Relaxed point defects in GeGa2Te2 (P3m1)

Each is one defect in a periodic cell, named by the atoms that it adds and removes. Nearby atoms may have rearranged, and its site needn't be the most stable one. Unless it was free, the lattice is the bulk crystal's, which may come from another functional.

One Te vacancy (Ga28Ge14Te27), relaxed in r2SCAN+D4:
69
Lattice="8.1293 7.0402 0 -10.1617 3.5201 0 -14.2263 3.5201 20.2213" pbc="T T T"
Ge -4.068 2.348 0.395
Ge 0 2.352 0.396
Ge -6.095 5.869 0.395
Ge -2.03 5.871 0.393
Ge 2.032 5.876 0.393
Ge 6.097 5.869 0.396
Ge 0 9.388 0.393
Ga -4.071 2.349 2.823
Ga 0.001 2.353 2.823
Ga -6.093 5.869 2.822
Ga -2.031 5.875 2.822
Ga 2.034 5.879 2.822
Ga -4.066 9.387 2.824
Ga 0.003 9.386 2.822
Te -10.16 3.52 4.067
Te -6.1 3.524 4.081
Te -2.038 3.526 4.067
Te -4.064 7.042 4.083
Te 0.001 7.044 4.084
Te 4.067 7.045 4.082
Te -8.124 7.05 4.066
Te -10.163 5.861 7.431
Te -8.129 2.356 7.726
Te -2.046 5.831 7.72
Te -14.213 5.852 7.727
Te -6.115 5.887 7.718
Te -8.145 9.373 7.727
Te -4.034 9.386 7.72
Ga -12.083 4.74 8.893
Ga -8.23 4.759 8.885
Ga -10.174 8.085 8.892
Ga -4.103 4.687 8.977
Ga -6.078 8.241 8.977
Ga -2.015 8.174 8.977
Ga -8.13 11.727 8.96
Ga -11.794 4.896 11.338
Ga -8.487 4.923 11.332
Ga -10.192 7.764 11.337
Ga -14.305 8.186 11.404
Ga -1.975 8.151 11.403
Ga -6.074 8.289 11.404
Ga -8.127 11.725 11.386
Te -14.088 5.803 12.57
Te -6.242 5.894 12.584
Te -18.308 6.008 12.569
Te -12.149 9.24 12.584
Te -8.25 9.288 12.568
Te -3.962 9.497 12.582
Te -16.255 7.041 16.145
Te -12.186 7.036 16.144
Te -8.14 7.039 16.146
Te -20.322 7.056 16.143
Te -14.228 10.563 16.132
Te -10.161 10.566 16.144
Te -6.101 10.562 16.145
Ga -16.259 4.696 17.399
Ga -12.196 4.694 17.399
Ga -18.287 8.216 17.398
Ga -14.223 8.218 17.388
Ga -10.164 8.219 17.399
Ga -16.26 11.734 17.387
Ga -12.197 11.74 17.382
Ge -16.259 4.697 19.827
Ge -22.356 8.216 19.827
Ge -18.288 8.216 19.825
Ge -14.223 8.218 19.819
Ge -10.163 8.218 19.826
Ge -16.26 11.736 19.818
Ge -12.196 11.74 19.813
